Relaxed structures from a DFT study of Cl at the coincidence interface of Cu(111) with Ta-terminated rock-salt TaN(111)

They can include metastable forms and reference structures, such as a clean host or a free molecule. Learned potentials proposed many of the starting structures, and made any amorphous part.

A periodic cell (ClCu90N27Ta36), relaxed in r2SCAN with the first 31 atoms held:
154
Lattice="8.849 2.1896 0 -6.3207 6.5687 0 -0.1344 -0.0832 24.7872" pbc="T T T"
N 7.215 2.768 20.003
N 2.068 4.055 20.027
N 5.17 4.877 20.002
N -0.067 6.263 20.035
N 3.069 7.155 19.972
N 1.239 1.227 20.11
N 4.241 1.917 20.127
N -2.952 5.534 20.111
N -0.879 3.367 20.163
Ta 1.726 5.855 21.244
Ta 2.958 0.715 21.276
Ta 5.993 1.456 21.348
Ta 3.802 3.659 21.331
Ta 0.859 2.966 21.392
Ta -4.254 4.325 21.374
Ta -1.238 5.134 21.383
Ta -6.3 6.526 21.372
Ta -2.135 2.138 21.494
Cu 2.815 2.217 23.488
Cu 1.881 4.418 23.471
Cu -4.516 6.466 23.514
Cu 0.386 6.465 23.469
Cu 2.893 6.743 23.49
Cu -1.986 6.762 23.5
Cu 0.352 1.827 23.629
Cu 7.64 2.165 23.6
Cu 5.226 2.514 23.591
Cu -0.539 4.129 23.614
Cu -2.955 4.54 23.603
Cu 4.375 4.782 23.573
Cu -2.065 2.259 23.967
Cu 3.166 3.796 0.802
Cu -0.68 5.925 0.81
Cu -5.775 6.003 0.811
Cu 1.852 5.965 0.792
Cu 1.877 1.557 0.883
Cu 4.346 1.596 0.874
Cu 0.675 3.706 0.899
Cu -3.178 6.005 0.883
Cu 4.403 6.073 0.87
Cu 0.487 8.123 0.887
Cu -0.674 1.542 1.03
Cu -1.897 3.82 1.029
Cu 5.6 3.802 1.01
Cu 0.591 5.239 2.892
Cu 3.115 5.245 2.884
Cu -4.475 5.268 2.937
Cu -0.697 7.412 2.945
Cu 1.849 7.429 2.887
Cu 0.615 0.853 2.981
Cu 3.12 0.865 2.984
Cu 1.883 3.043 2.951
Cu 4.359 3.039 2.975
Cu 6.894 3.033 2.992
Cu -0.65 3.054 3.001
Cu -1.941 5.272 2.987
Cu 5.628 5.266 2.989
Cu -1.95 2.328 5.01
Cu 0.605 2.323 5.026
Cu 5.634 2.312 5.019
Cu 8.178 2.308 4.996
Cu -3.216 4.532 5.023
Cu -0.667 4.527 5.015
Cu 1.853 4.518 4.977
Cu 4.356 4.515 5
Cu 0.59 6.692 4.971
Cu 3.107 6.702 4.97
Cu 3.117 2.322 5.064
Cu -4.463 6.705 5.053
Cu -1.941 6.709 5.064
Cu -0.684 1.584 7.013
Cu -1.94 3.808 7.043
Cu 5.607 3.79 7.034
Cu 4.349 5.976 7.038
Cu 0.586 8.123 7.032
Cu 1.848 1.598 7.131
Cu 4.388 1.602 7.131
Cu 0.606 3.799 7.056
Cu 3.086 3.794 7.107
Cu -5.738 5.954 7.073
Cu -3.204 5.981 7.13
Cu -0.662 5.984 7.1
Cu 1.849 5.97 7.057
Cu -0.648 3.047 9.012
Cu 6.86 2.996 8.972
Cu 5.619 5.291 9.03
Cu 0.536 0.804 9.104
Cu -4.458 5.211 9.146
Cu 3.119 0.876 9.197
Cu 1.8 3.026 9.243
Cu 4.308 3.108 9.17
Cu 0.621 5.242 9.16
Cu -1.878 5.282 9.174
Cu 3.098 5.268 9.182
Cu 1.835 7.408 9.155
Cu -0.669 7.468 9.23
Cu -1.945 2.226 10.82
Cu 0.418 2.029 11.222
Cu 7.716 2.197 11.212
Cu -0.378 4.278 11.231
Cu 2.987 2.341 11.324
Cu 5.362 2.586 11.289
Cu -2.711 4.422 11.263
Cu 4.477 4.854 11.265
Cu 2.922 6.719 11.312
Cu -1.794 6.811 11.331
Cu 1.997 4.468 11.379
Cu 0.532 6.54 11.379
Cl -4.398 6.309 11.812
Ta -1.97 2.34 13.308
Ta 0.157 0.184 13.446
Ta 5.995 1.522 13.527
Ta 1.013 3.061 13.527
Ta 3.915 3.695 13.518
Ta -4.067 4.485 13.496
Ta -1.14 5.256 13.521
Ta 3.135 0.889 13.583
Ta 1.816 5.936 13.679
N 5.69 3.332 14.679
N 1.456 7.8 14.718
N -0.344 1.824 14.751
N -2.4 3.954 14.768
N 3.641 5.471 14.782
N -4.51 6.191 14.79
N 2.627 2.496 14.946
N 0.398 4.622 14.897
N -1.61 6.891 14.951
Ta 2.233 4.337 15.998
Ta 0.228 6.473 16.012
Ta 1.228 1.179 16.186
Ta 4.469 2.167 16.177
Ta 7.254 2.799 16.159
Ta -0.875 3.359 16.209
Ta 5.236 4.915 16.167
Ta -2.962 5.553 16.2
Ta 3.045 7.155 16.159
N 3.097 0.863 17.182
N 1.021 3.037 17.26
N -1.111 5.265 17.252
N 3.749 3.79 17.444
N 1.73 5.866 17.517
N -0.28 7.965 17.482
N -0.025 -0.028 17.622
N -4.23 4.332 17.597
N -2.104 2.152 17.683
Ta -0.27 1.847 18.72
Ta 2.551 2.357 18.698
Ta 5.398 3.086 18.701
Ta -2.366 4.01 18.712
Ta 0.35 4.535 18.701
Ta -4.465 6.223 18.67
Ta -1.754 6.798 18.701
Ta 3.376 5.324 18.889
Ta 1.251 7.527 18.909

A periodic cell (ClCu90N27Ta36), relaxed in r2SCAN with the first 31 atoms held:
154
Lattice="8.849 2.1896 0 -6.3207 6.5687 0 -0.1344 -0.0832 24.7872" pbc="T T T"
N 7.215 2.768 20.003
N 2.068 4.055 20.027
N 5.17 4.877 20.002
N -0.067 6.263 20.035
N 3.069 7.155 19.972
N 1.239 1.227 20.11
N 4.241 1.917 20.127
N -2.952 5.534 20.111
N -0.879 3.367 20.163
Ta 1.726 5.855 21.244
Ta 2.958 0.715 21.276
Ta 5.993 1.456 21.348
Ta 3.802 3.659 21.331
Ta 0.859 2.966 21.392
Ta -4.254 4.325 21.374
Ta -1.238 5.134 21.383
Ta -6.3 6.526 21.372
Ta -2.135 2.138 21.494
Cu 2.815 2.217 23.488
Cu 1.881 4.418 23.471
Cu -4.516 6.466 23.514
Cu 0.386 6.465 23.469
Cu 2.893 6.743 23.49
Cu -1.986 6.762 23.5
Cu 0.352 1.827 23.629
Cu 7.64 2.165 23.6
Cu 5.226 2.514 23.591
Cu -0.539 4.129 23.614
Cu -2.955 4.54 23.603
Cu 4.375 4.782 23.573
Cu -2.065 2.259 23.967
Cu 3.173 3.789 0.802
Cu -0.673 5.919 0.814
Cu -5.77 5.996 0.817
Cu 1.858 5.958 0.795
Cu 1.883 1.551 0.883
Cu 4.353 1.588 0.876
Cu 0.683 3.7 0.894
Cu -3.175 5.999 0.885
Cu 4.41 6.065 0.872
Cu 0.492 8.115 0.888
Cu -0.669 1.533 1.029
Cu -1.891 3.815 1.028
Cu 5.608 3.793 1.013
Cu 1.895 3.035 2.95
Cu 0.602 5.231 2.897
Cu 3.127 5.237 2.887
Cu -4.468 5.257 2.94
Cu 1.856 7.419 2.892
Cu 0.626 0.846 2.985
Cu 3.129 0.853 2.986
Cu -0.634 3.049 2.992
Cu 4.37 3.029 2.977
Cu 6.904 3.017 2.997
Cu -1.932 5.261 2.986
Cu 5.642 5.255 2.991
Cu -0.688 7.401 2.951
Cu -1.912 2.317 4.992
Cu 0.621 2.311 5.029
Cu 5.646 2.294 5.026
Cu 8.195 2.29 5.006
Cu -3.207 4.516 5.026
Cu -0.652 4.514 5.016
Cu 1.862 4.509 4.973
Cu 4.378 4.504 5
Cu 0.603 6.681 4.986
Cu 3.116 6.69 4.977
Cu 3.127 2.297 5.061
Cu -4.454 6.683 5.063
Cu -1.932 6.678 5.06
Cu -0.645 1.562 7.025
Cu -1.923 3.798 7.028
Cu 3.096 3.796 7.033
Cu 5.679 3.799 6.997
Cu 4.408 1.543 7.098
Cu 1.851 1.568 7.144
Cu 0.624 3.781 7.074
Cu -5.72 5.93 7.1
Cu -0.64 5.963 7.112
Cu 1.866 5.951 7.078
Cu 4.358 5.974 7.056
Cu 0.604 8.113 7.054
Cu -3.199 5.957 7.16
Cu -0.68 3.025 9.015
Cu 6.957 3.001 8.989
Cu 5.66 5.348 9.016
Cu 0.582 0.748 9.179
Cu 0.644 5.214 9.212
Cu -1.825 5.275 9.183
Cu 3.097 5.309 9.226
Cu 1.846 7.395 9.192
Cu 3.079 0.755 9.282
Cu 1.675 3.003 9.309
Cl 4.112 2.97 9.285
Cu -4.451 5.184 9.268
Cu -0.585 7.398 9.268
Cu -2 2.283 10.84
Cu 0.365 1.871 11.312
Cu 7.638 2.18 11.268
Cu -0.376 4.164 11.26
Cu -2.763 4.582 11.291
Cu 5.256 2.639 11.365
Cu 2.011 4.543 11.434
Cu 4.493 5.012 11.415
Cu -4.392 6.516 11.377
Cu 0.463 6.496 11.413
Cu -1.889 6.834 11.391
Cu 2.944 6.862 11.408
Cu 2.785 2.268 11.479
Ta -1.928 2.35 13.309
Ta 0.195 0.153 13.464
Ta 5.998 1.523 13.529
Ta 1.01 3.06 13.529
Ta -4.08 4.567 13.506
Ta -1.125 5.25 13.527
Ta 3.11 0.858 13.581
Ta 3.892 3.704 13.568
Ta 1.817 5.951 13.702
N 5.703 3.346 14.65
N 1.438 7.807 14.726
N -0.332 1.829 14.757
N -2.396 3.961 14.757
N 3.645 5.49 14.762
N -4.508 6.207 14.827
N 0.41 4.616 14.922
N 2.606 2.479 14.953
N -1.604 6.885 14.952
Ta 2.256 4.321 15.994
Ta 0.219 6.474 16.006
Ta 7.247 2.807 16.143
Ta 5.224 4.917 16.148
Ta 3.048 7.146 16.148
Ta 1.236 1.201 16.202
Ta 4.465 2.173 16.154
Ta -0.88 3.365 16.209
Ta -2.95 5.556 16.202
N 3.109 0.866 17.187
N 1.017 3.052 17.27
N -1.107 5.267 17.266
N 3.753 3.783 17.455
N 1.736 5.867 17.503
N -0.287 7.97 17.472
N -0.03 -0.036 17.604
N -4.232 4.331 17.59
N -2.113 2.155 17.676
Ta -0.274 1.834 18.714
Ta 2.547 2.355 18.704
Ta 5.4 3.084 18.705
Ta -2.367 4.009 18.71
Ta 0.351 4.537 18.706
Ta -4.469 6.221 18.665
Ta -1.756 6.803 18.709
Ta 3.377 5.326 18.89
Ta 1.249 7.529 18.902

A periodic cell (ClCu90N27Ta36), relaxed in r2SCAN with the first 31 atoms held:
154
Lattice="8.849 2.1896 0 -6.3207 6.5687 0 -0.1344 -0.0832 24.7872" pbc="T T T"
N 7.215 2.768 20.003
N 2.068 4.055 20.027
N 5.17 4.877 20.002
N -0.067 6.263 20.035
N 3.069 7.155 19.972
N 1.239 1.227 20.11
N 4.241 1.917 20.127
N -2.952 5.534 20.111
N -0.879 3.367 20.163
Ta 1.726 5.855 21.244
Ta 2.958 0.715 21.276
Ta 5.993 1.456 21.348
Ta 3.802 3.659 21.331
Ta 0.859 2.966 21.392
Ta -4.254 4.325 21.374
Ta -1.238 5.134 21.383
Ta -6.3 6.526 21.372
Ta -2.135 2.138 21.494
Cu 2.815 2.217 23.488
Cu 1.881 4.418 23.471
Cu -4.516 6.466 23.514
Cu 0.386 6.465 23.469
Cu 2.893 6.743 23.49
Cu -1.986 6.762 23.5
Cu 0.352 1.827 23.629
Cu 7.64 2.165 23.6
Cu 5.226 2.514 23.591
Cu -0.539 4.129 23.614
Cu -2.955 4.54 23.603
Cu 4.375 4.782 23.573
Cu -2.065 2.259 23.967
Cu 3.164 3.803 0.804
Cu -0.68 5.931 0.813
Cu -5.778 6.011 0.81
Cu 1.85 5.973 0.79
Cu 1.875 1.565 0.887
Cu 4.343 1.603 0.877
Cu 0.675 3.714 0.899
Cu -3.179 6.013 0.883
Cu 4.403 6.081 0.867
Cu 0.483 8.132 0.888
Cu -0.675 1.548 1.033
Cu -1.896 3.828 1.027
Cu 5.599 3.808 1.013
Cu -4.478 5.284 2.933
Cu 0.591 5.251 2.894
Cu 3.115 5.261 2.88
Cu -0.7 7.425 2.948
Cu 1.844 7.442 2.886
Cu 0.614 0.864 2.986
Cu 3.118 0.877 2.992
Cu 6.89 3.043 2.998
Cu -0.649 3.066 2.999
Cu 1.884 3.056 2.955
Cu 4.356 3.052 2.98
Cu -1.943 5.286 2.988
Cu 5.63 5.279 2.984
Cu -1.945 2.344 5.007
Cu 0.607 2.337 5.029
Cu 5.626 2.324 5.026
Cu 8.175 2.323 5.002
Cu -0.667 4.547 5.007
Cu 1.861 4.538 4.974
Cu 4.36 4.539 4.995
Cu -3.224 4.554 5.014
Cu 0.584 6.709 4.972
Cu 3.102 6.728 4.965
Cu 3.117 2.337 5.079
Cu -4.465 6.723 5.068
Cu -1.946 6.727 5.078
Cu -0.671 1.594 7.023
Cu -1.955 3.839 7.006
Cu 0.617 3.825 7.033
Cu 5.609 3.807 7.023
Cu 4.331 6.021 7.034
Cu 0.579 8.144 7.034
Cu 3.106 3.823 7.095
Cu -5.735 5.985 7.092
Cu -0.662 6.008 7.108
Cu 1.85 5.997 7.052
Cu 1.856 1.621 7.157
Cu 4.384 1.615 7.179
Cu -3.211 6 7.159
Cu -0.664 3.092 8.942
Cu 6.866 3.026 8.973
Cu 5.587 5.34 8.972
Cu 1.849 7.428 9.139
Cu 0.571 0.836 9.165
Cu 1.815 3.089 9.205
Cu 4.312 3.142 9.188
Cu -4.462 5.245 9.238
Cu -1.861 5.304 9.168
Cu 0.633 5.266 9.154
Cu 3.092 5.297 9.191
Cu 3.106 0.89 9.272
Cu -0.652 7.498 9.275
Cu -2.046 2.347 10.753
Cu -0.411 4.292 11.141
Cu 7.583 2.051 11.184
Cu 2.944 2.312 11.339
Cu 5.327 2.675 11.345
Cu -2.78 4.572 11.283
Cu 4.459 4.945 11.285
Cu 2.036 4.532 11.371
Cu -4.288 6.495 11.352
Cu 0.492 6.454 11.414
Cu -1.852 6.874 11.388
Cu 2.981 6.874 11.366
Cl 0.015 1.831 11.777
Ta -2.007 2.34 13.303
Ta 0.206 0.108 13.469
Ta 1.047 3.08 13.54
Ta 3.886 3.694 13.506
Ta -4.095 4.545 13.478
Ta -1.133 5.249 13.509
Ta 3.11 0.857 13.582
Ta 6.012 1.517 13.552
Ta 1.835 5.937 13.676
N -0.342 1.812 14.746
N 5.678 3.349 14.667
N -2.391 3.95 14.742
N 3.649 5.46 14.733
N -4.513 6.189 14.838
N 1.47 7.79 14.759
N 0.424 4.609 14.917
N -1.62 6.868 14.936
N 2.617 2.502 14.96
Ta 2.272 4.353 16.028
Ta 0.199 6.475 15.999
Ta 1.234 1.208 16.209
Ta 4.473 2.157 16.159
Ta 7.233 2.807 16.155
Ta -0.87 3.351 16.205
Ta 5.217 4.94 16.153
Ta -2.958 5.53 16.196
Ta 3.063 7.098 16.161
N 3.106 0.851 17.179
N 1.023 3.052 17.275
N -1.11 5.255 17.258
N 3.768 3.769 17.457
N 1.714 5.872 17.518
N -0.284 7.958 17.482
N -4.221 4.337 17.62
N -6.346 6.522 17.585
N -2.119 2.159 17.678
Ta -0.276 1.83 18.711
Ta 2.55 2.344 18.701
Ta 5.406 3.077 18.709
Ta -2.367 4.009 18.718
Ta 0.348 4.533 18.704
Ta -4.468 6.228 18.67
Ta -1.755 6.799 18.705
Ta 3.374 5.326 18.887
Ta 1.255 7.524 18.904

A periodic cell (ClCu90N27Ta36), relaxed in r2SCAN with the first 31 atoms held:
154
Lattice="8.849 2.1896 0 -6.3207 6.5687 0 -0.1344 -0.0832 24.7872" pbc="T T T"
N 7.215 2.768 20.003
N 2.068 4.055 20.027
N 5.17 4.877 20.002
N -0.067 6.263 20.035
N 3.069 7.155 19.972
N 1.239 1.227 20.11
N 4.241 1.917 20.127
N -2.952 5.534 20.111
N -0.879 3.367 20.163
Ta 1.726 5.855 21.244
Ta 2.958 0.715 21.276
Ta 5.993 1.456 21.348
Ta 3.802 3.659 21.331
Ta 0.859 2.966 21.392
Ta -4.254 4.325 21.374
Ta -1.238 5.134 21.383
Ta -6.3 6.526 21.372
Ta -2.135 2.138 21.494
Cu 2.815 2.217 23.488
Cu 1.881 4.418 23.471
Cu -4.516 6.466 23.514
Cu 0.386 6.465 23.469
Cu 2.893 6.743 23.49
Cu -1.986 6.762 23.5
Cu 0.352 1.827 23.629
Cu 7.64 2.165 23.6
Cu 5.226 2.514 23.591
Cu -0.539 4.129 23.614
Cu -2.955 4.54 23.603
Cu 4.375 4.782 23.573
Cu -2.065 2.259 23.967
Cu 3.155 3.797 0.805
Cu -0.688 5.925 0.814
Cu -5.785 6.005 0.814
Cu 1.842 5.969 0.796
Cu 1.868 1.561 0.888
Cu 4.336 1.595 0.876
Cu 0.665 3.709 0.903
Cu -3.189 6.006 0.883
Cu 4.391 6.074 0.87
Cu 0.476 8.126 0.887
Cu -0.684 1.543 1.032
Cu -1.908 3.821 1.031
Cu 5.591 3.803 1.009
Cu 0.576 5.244 2.901
Cu -4.493 5.274 2.939
Cu 3.098 5.25 2.887
Cu 1.831 7.436 2.893
Cu 0.599 0.859 2.985
Cu 3.105 0.869 2.988
Cu 1.868 3.048 2.96
Cu 4.344 3.044 2.975
Cu 6.877 3.035 2.996
Cu -0.664 3.061 3.002
Cu -1.96 5.277 2.991
Cu 5.608 5.271 2.985
Cu -0.711 7.415 2.95
Cu -1.978 2.338 4.993
Cu 0.583 2.328 5.034
Cu 5.613 2.309 5.028
Cu 8.155 2.314 5.002
Cu -3.24 4.535 5.025
Cu -0.689 4.535 5.016
Cu 1.835 4.524 4.99
Cu 4.337 4.523 5.009
Cu 0.571 6.696 4.986
Cu 3.086 6.699 4.969
Cu 3.108 2.33 5.061
Cu -4.479 6.708 5.059
Cu -1.959 6.713 5.07
Cu -0.743 1.605 7.003
Cu -1.968 3.812 7.03
Cu 5.584 3.784 7.026
Cu -5.77 5.936 7.032
Cu 1.85 1.631 7.094
Cu 0.587 3.811 7.063
Cu 3.073 3.809 7.118
Cu -3.217 5.973 7.145
Cu -0.679 5.994 7.104
Cu 1.829 5.983 7.082
Cu 4.327 5.997 7.072
Cu 0.563 8.133 7.058
Cu 4.359 1.596 7.167
Cu 6.768 3.007 9.012
Cu -0.704 3.107 8.998
Cu 5.618 5.248 9.019
Cu 4.26 3.13 9.194
Cu -1.875 5.29 9.173
Cu 0.587 5.251 9.195
Cu 3.076 5.298 9.22
Cu 1.768 7.379 9.23
Cl 0.783 0.666 9.268
Cu 3.2 0.883 9.288
Cu 1.794 3.143 9.268
Cu -4.38 5.107 9.315
Cu -0.67 7.469 9.28
Cu -1.951 2.274 10.84
Cu 0.431 1.841 11.348
Cu 5.284 2.646 11.329
Cu -0.34 4.138 11.254
Cu -2.725 4.545 11.304
Cu 4.49 4.947 11.3
Cu 7.591 2.161 11.398
Cu 2.904 2.297 11.392
Cu 2.046 4.508 11.413
Cu 0.484 6.467 11.415
Cu -1.858 6.843 11.393
Cu 2.95 6.837 11.443
Cu -4.296 6.456 11.465
Ta -1.952 2.359 13.307
Ta 0.209 0.14 13.514
Ta 1.018 3.063 13.523
Ta 3.908 3.728 13.548
Ta -4.08 4.535 13.484
Ta -1.134 5.253 13.517
Ta 3.109 0.883 13.579
Ta 5.974 1.517 13.564
Ta 1.817 5.939 13.708
N -0.346 1.835 14.743
N 5.697 3.344 14.659
N 1.433 7.792 14.731
N -2.401 3.966 14.761
N 3.652 5.489 14.786
N -4.472 6.183 14.82
N 0.395 4.609 14.91
N 2.617 2.494 14.951
N -1.624 6.874 14.952
Ta 2.241 4.322 15.985
Ta 0.209 6.467 15.999
Ta 7.249 2.806 16.147
Ta 3.053 7.163 16.145
Ta 1.232 1.194 16.179
Ta 4.47 2.165 16.164
Ta -0.876 3.359 16.203
Ta 5.236 4.911 16.153
Ta -2.943 5.561 16.214
N 3.096 0.873 17.188
N 1.021 3.042 17.269
N -1.1 5.26 17.266
N 3.752 3.786 17.442
N 1.738 5.875 17.494
N -0.282 7.965 17.476
N -0.029 -0.03 17.609
N -4.236 4.328 17.582
N -2.106 2.15 17.681
Ta -0.27 1.841 18.716
Ta 2.554 2.356 18.708
Ta 5.399 3.085 18.706
Ta -2.37 4.009 18.709
Ta 0.352 4.538 18.704
Ta -4.469 6.218 18.664
Ta -1.753 6.799 18.705
Ta 3.38 5.319 18.887
Ta 1.25 7.53 18.907

A periodic cell (ClCu90N27Ta36), relaxed in r2SCAN with the first 31 atoms held:
154
Lattice="8.849 2.1896 0 -6.3207 6.5687 0 -0.1344 -0.0832 24.7872" pbc="T T T"
N 7.215 2.768 20.003
N 2.068 4.055 20.027
N 5.17 4.877 20.002
N -0.067 6.263 20.035
N 3.069 7.155 19.972
N 1.239 1.227 20.11
N 4.241 1.917 20.127
N -2.952 5.534 20.111
N -0.879 3.367 20.163
Ta 1.726 5.855 21.244
Ta 2.958 0.715 21.276
Ta 5.993 1.456 21.348
Ta 3.802 3.659 21.331
Ta 0.859 2.966 21.392
Ta -4.254 4.325 21.374
Ta -1.238 5.134 21.383
Ta -6.3 6.526 21.372
Ta -2.135 2.138 21.494
Cu 2.815 2.217 23.488
Cu 1.881 4.418 23.471
Cu -4.516 6.466 23.514
Cu 0.386 6.465 23.469
Cu 2.893 6.743 23.49
Cu -1.986 6.762 23.5
Cu 0.352 1.827 23.629
Cu 7.64 2.165 23.6
Cu 5.226 2.514 23.591
Cu -0.539 4.129 23.614
Cu -2.955 4.54 23.603
Cu 4.375 4.782 23.573
Cu -2.065 2.259 23.967
Cu 3.155 3.781 0.805
Cu -0.692 5.906 0.81
Cu 1.838 5.949 0.794
Cu 3.064 8.176 0.816
Cu 1.867 1.543 0.886
Cu 4.335 1.58 0.873
Cu 0.662 3.689 0.9
Cu -3.192 5.989 0.886
Cu 4.391 6.057 0.874
Cu 0.474 8.104 0.88
Cu -0.685 1.523 1.028
Cu -1.912 3.804 1.033
Cu 5.591 3.787 1.01
Cu -4.493 5.245 2.945
Cu 0.572 5.213 2.899
Cu 3.098 5.222 2.887
Cu -0.715 7.386 2.944
Cu 1.83 7.403 2.89
Cu 0.596 0.829 2.982
Cu 3.1 0.842 2.986
Cu -0.668 3.027 2.998
Cu 1.865 3.022 2.954
Cu 4.343 3.014 2.977
Cu 6.878 2.997 2.986
Cu -1.96 5.248 2.988
Cu 5.609 5.24 2.992
Cu -1.966 2.27 4.991
Cu 0.585 2.292 5.031
Cu 5.61 2.27 5.024
Cu 8.156 2.27 5.008
Cu -3.237 4.494 5.025
Cu -0.691 4.486 5.008
Cu 1.836 4.489 4.984
Cu 4.335 4.481 5.005
Cu 0.575 6.665 4.97
Cu 3.084 6.669 4.979
Cu 3.088 2.291 5.066
Cu -4.499 6.676 5.054
Cu -1.973 6.68 5.062
Cu -0.685 1.531 7.026
Cu -1.96 3.706 7.002
Cu 5.589 3.739 7.024
Cu -0.665 5.947 7.029
Cu 4.35 1.573 7.147
Cu 0.588 3.764 7.061
Cu 3.062 3.758 7.104
Cu -3.274 5.939 7.094
Cu 1.819 5.936 7.076
Cu 4.32 5.948 7.054
Cu 0.556 8.094 7.066
Cu 3.079 8.1 7.109
Cu 1.824 1.559 7.159
Cu -0.615 2.944 9.015
Cu 6.868 3.024 9.005
Cu 5.558 5.188 9.001
Cu 0.54 0.713 9.19
Cu 4.267 3.079 9.181
Cu 0.642 5.193 9.22
Cu 3.073 5.231 9.194
Cu 1.783 7.364 9.207
Cu 3.022 0.917 9.28
Cu 1.773 3.03 9.27
Cu -4.559 5.146 9.261
Cl -1.885 5.49 9.271
Cu -0.647 7.573 9.315
Cu -1.963 2.32 10.837
Cu 0.418 1.865 11.308
Cu 7.67 2.19 11.271
Cu 5.317 2.691 11.331
Cu -2.747 4.615 11.327
Cu 4.492 4.975 11.289
Cu 2.89 2.318 11.386
Cu -0.309 4.113 11.371
Cu 2.05 4.541 11.397
Cu -4.383 6.542 11.379
Cu 0.503 6.5 11.435
Cu 2.974 6.872 11.408
Cu -1.86 6.956 11.475
Ta -1.951 2.332 13.307
Ta 0.183 0.147 13.483
Ta 5.996 1.531 13.536
Ta 1.031 3.053 13.542
Ta 3.904 3.71 13.524
Ta -4.086 4.545 13.482
Ta -1.134 5.273 13.543
Ta 3.087 0.867 13.579
Ta 1.815 5.944 13.695
N 5.686 3.343 14.669
N -2.394 3.96 14.745
N 1.437 7.797 14.745
N -0.339 1.831 14.751
N 3.648 5.476 14.753
N -4.507 6.193 14.822
N 0.408 4.617 14.912
N 2.627 2.497 14.955
N -1.615 6.898 14.951
Ta 2.248 4.339 15.998
Ta 0.216 6.47 16.006
Ta 5.229 4.932 16.148
Ta 3.061 7.142 16.148
Ta 1.234 1.204 16.195
Ta 4.47 2.169 16.168
Ta 7.248 2.814 16.15
Ta -0.877 3.364 16.201
Ta -2.952 5.552 16.193
N 3.101 0.861 17.184
N 1.018 3.051 17.269
N -1.108 5.264 17.262
N 3.755 3.79 17.445
N 1.732 5.874 17.509
N -0.278 7.968 17.478
N -0.024 -0.036 17.599
N -4.23 4.338 17.598
N -2.11 2.157 17.68
Ta -0.272 1.837 18.713
Ta 2.552 2.357 18.701
Ta 5.396 3.087 18.704
Ta -2.367 4.01 18.71
Ta 0.35 4.538 18.705
Ta -4.466 6.226 18.67
Ta -1.754 6.803 18.704
Ta 3.379 5.321 18.89
Ta 1.252 7.53 18.908
